Relaxed crystal structures

CsGaSiO4 (P63), relaxed in HSE06:
{"group": "P6_3", "cell": {"a": 5.46, "c": 9.019}, "sites": [["Cs", "2a", 0, 0, 0], ["Ga", "2b", "1/3", "2/3", 0.1919], ["Si", "2b", "1/3", "2/3", 0.809], ["O", "2b", "1/3", "2/3", 0.9888], ["O", "6c", 0.0226, 0.5953, 0.751]]}

LiGaSiO4 (I-4), relaxed in HSE06:
{"group": "I-4", "cell": {"a": 4.676, "c": 7.642}, "sites": [["Si", "2a", 0, 0, 0], ["Ga", "2c", 0, 0.5, 0.25], ["Li", "2d", 0, 0.5, 0.75], ["O", "8g", 0.1815, 0.2177, 0.1234]]}

KAlSiO4 (P63), relaxed in HSE06:
{"group": "P6_3", "cell": {"a": 5.179, "c": 8.781}, "sites": [["K", "2a", 0, 0, 0], ["Al", "2b", "1/3", "2/3", 0.1932], ["Si", "2b", "1/3", "2/3", 0.8113], ["O", "2b", "1/3", "2/3", 0.9955], ["O", "6c", 0.0147, 0.6179, 0.7532]]}

NaAlSiO4 (I-4), relaxed in HSE06:
{"group": "I-4", "cell": {"a": 5.002, "c": 7.513}, "sites": [["Si", "2a", 0, 0, 0], ["Al", "2c", 0, 0.5, 0.25], ["Na", "2d", 0, 0.5, 0.75], ["O", "8g", 0.1263, 0.2351, 0.1224]]}

LiAlSiO4 (I-4), relaxed in HSE06:
{"group": "I-4", "cell": {"a": 4.621, "c": 7.6}, "sites": [["Si", "2a", 0, 0, 0], ["Al", "2c", 0, 0.5, 0.25], ["Li", "2d", 0, 0.5, 0.75], ["O", "8g", 0.1704, 0.2274, 0.1257]]}

NaSiBO4 (I-4), relaxed in HSE06:
{"group": "I-4", "cell": {"a": 4.701, "c": 6.82}, "sites": [["Si", "2a", 0, 0, 0], ["B", "2c", 0, 0.5, 0.25], ["Na", "2b", 0, 0, 0.5], ["O", "8g", 0.1121, 0.2657, 0.1307]]}

FrAlSiO4 (F-43m), relaxed in HSE06:
{"group": "F-43m", "cell": {"a": 7.799}, "sites": [["Si", "4a", 0, 0, 0], ["Al", "4c", 0.25, 0.25, 0.25], ["Fr", "4b", 0.5, 0.5, 0.5], ["O", "16e", 0.1205, 0.1205, 0.1205]]}

CsAlSiO4 (F-43m), relaxed in HSE06:
{"group": "F-43m", "cell": {"a": 7.771}, "sites": [["Si", "4a", 0, 0, 0], ["Al", "4c", 0.25, 0.25, 0.25], ["Cs", "4b", 0.5, 0.5, 0.5], ["O", "16e", 0.1206, 0.1206, 0.1206]]}
